Relaxed crystal structures

AgHgZnGaSe4 (I-4), relaxed in r2SCAN+rVV10:
{"group": "I-4", "cell": {"a": 5.951, "c": 11.271}, "sites": [["Ag", "2a", 0, 0, 0], ["Hg", "2c", 0, 0.5, 0.25], ["Zn", "2d", 0.5, 0, 0.25], ["Ga", "2b", 0.5, 0.5, 0], ["Se", "8g", 0.2812, 0.2497, 0.1223]]}

Hg2Zn2Se3S (C2), relaxed in r2SCAN+rVV10:
{"group": "I2", "cell": {"a": 5.845, "b": 5.854, "c": 11.49, "beta": 90.39}, "sites": [["Hg", "4c", 0.7543, 0.992, 0.1239], ["Zn", "4c", 0.24, 0.5083, 0.1202], ["S", "2a", 0, 0.7207, 0], ["Se", "2b", 0.5, 0.2831, 0], ["Se", "4c", 0.0337, 0.2508, 0.2496]]}

Hg2Zn2Se3S (C2), relaxed in HSEsol:
{"group": "I2", "cell": {"a": 5.81, "b": 5.812, "c": 11.496, "beta": 90.3}, "sites": [["Hg", "4c", 0.7549, 0.992, 0.1239], ["Zn", "4c", 0.2405, 0.5077, 0.1203], ["S", "2a", 0, 0.7235, 0], ["Se", "2b", 0.5, 0.2787, 0], ["Se", "4c", 0.0304, 0.2503, 0.2498]]}

Zn2InAsSe2 (Pmn21), relaxed in r2SCAN+rVV10:
{"group": "Pmn2_1", "cell": {"a": 4.112, "b": 12.307, "c": 5.764}, "sites": [["In", "2a", 0, 0.0833, 0], ["As", "2a", 0, 0.9025, 0.7677], ["Zn", "2a", 0, 0.7408, 1.0039], ["Zn", "2a", 0, 0.4211, 1.0128], ["Se", "2a", 0, 0.2646, 0.7462], ["Se", "2a", 0, 0.5792, 0.7521]]}

Hg2Zn2Se3S (Pc), relaxed in r2SCAN+rVV10:
{"group": "Pn", "cell": {"a": 6.765, "b": 7.057, "c": 8.238, "beta": 90.16}, "sites": [["Zn", "2a", 0, 0.8437, 0.126], ["Zn", "2a", 0.499, 0.6774, 0.8654], ["Hg", "2a", 0.5171, 0.1659, 0.1256], ["Hg", "2a", 1.0054, 0.3345, 0.8799], ["S", "2a", 0.8952, 0.1563, 0.1375], ["Se", "2a", 0.3957, 0.3449, 0.8595], ["Se", "2a", 0.3604, 0.8207, 0.1099], ["Se", "2a", 0.8597, 0.6845, 0.8896]]}

Hg3Zn3Se4S2 (Fdd2), relaxed in r2SCAN+rVV10:
{"group": "Fdd2", "cell": {"a": 8.24, "b": 24.738, "c": 11.442}, "sites": [["Hg", "8a", 0, 0, 0.995], ["Hg", "16b", 0.0018, 0.331, 0.0028], ["Zn", "8a", 0, 0, 0.4903], ["Zn", "16b", 0.0011, 0.33, 0.5042], ["S", "16b", 0.2661, 0.9947, 0.8758], ["Se", "16b", 0.2674, 0.3273, 0.8734], ["Se", "16b", 0.2652, 0.6616, 0.8748]]}

HgZn2GaAsSe3 (Pmm2), relaxed in r2SCAN+rVV10:
{"group": "Pmm2", "cell": {"a": 4.045, "b": 8.182, "c": 5.779}, "sites": [["Ga", "1a", 0, 0, 0], ["As", "1c", 0.5, 0, 0.2311], ["Zn", "2h", 0.5, 0.233, 0.4857], ["Se", "2g", 0, 0.2352, 0.7345], ["Hg", "1b", 0, 0.5, 0.0017], ["Se", "1d", 0.5, 0.5, 0.2954]]}

Hg3Zn3Se4S2 (I-42d), relaxed in r2SCAN:
{"group": "I-42d", "cell": {"a": 5.859, "c": 34.522}, "sites": [["Hg", "4a", 0, 0, 0], ["Hg", "8c", 0, 0, 0.3347], ["Zn", "4b", 0, 0, 0.5], ["Zn", "8c", 0, 0, 0.1626], ["S", "8d", 0.2189, 0.25, 0.125], ["Se", "16e", 0.2162, 0.2521, 0.4569]]}

Hg3Zn3Se4S2 (P-4m2), relaxed in r2SCAN+rVV10:
{"group": "P-4m2", "cell": {"a": 4.055, "c": 17.77}, "sites": [["Zn", "1a", 0, 0, 0], ["Zn", "2f", 0.5, 0.5, 0.1381], ["Hg", "2e", 0, 0, 0.31], ["Hg", "1c", 0.5, 0.5, 0.5], ["S", "2g", 0, 0.5, 0.0689], ["Se", "2g", 0, 0.5, 0.7851], ["Se", "2g", 0, 0.5, 0.405]]}

Hg3Zn3Se4S2 (P-421m), relaxed in r2SCAN+rVV10:
{"group": "P-42_1m", "cell": {"a": 5.728, "c": 17.609}, "sites": [["Zn", "2a", 0, 0, 0], ["Zn", "2c", 0, 0.5, 0.1408], ["Zn", "2c", 0, 0.5, 0.8616], ["Hg", "4d", 0, 0, 0.3136], ["Hg", "2c", 0, 0.5, 0.5584], ["S", "4e", 0.2512, 0.7512, 0.9304], ["Se", "4e", 0.2525, 0.7525, 0.2171], ["Se", "4e", 0.2981, 0.7981, 0.5895]]}

Hg3Zn3Se4S2 (C2), relaxed in r2SCAN+rVV10:
{"group": "C2", "cell": {"a": 5.598, "b": 5.731, "c": 17.779, "beta": 90.54}, "sites": [["Hg", "2a", 0, 0, 0], ["Hg", "4c", 0.01, 0.2688, 0.1862], ["Zn", "2b", 0, 0.3627, 0.5], ["Zn", "4c", 0.0072, 0.8726, 0.6407], ["Se", "4c", 0.1778, 0.6235, 0.9071], ["Se", "4c", 0.2192, 0.5986, 0.2812], ["S", "4c", 0.2494, 0.1144, 0.4298]]}
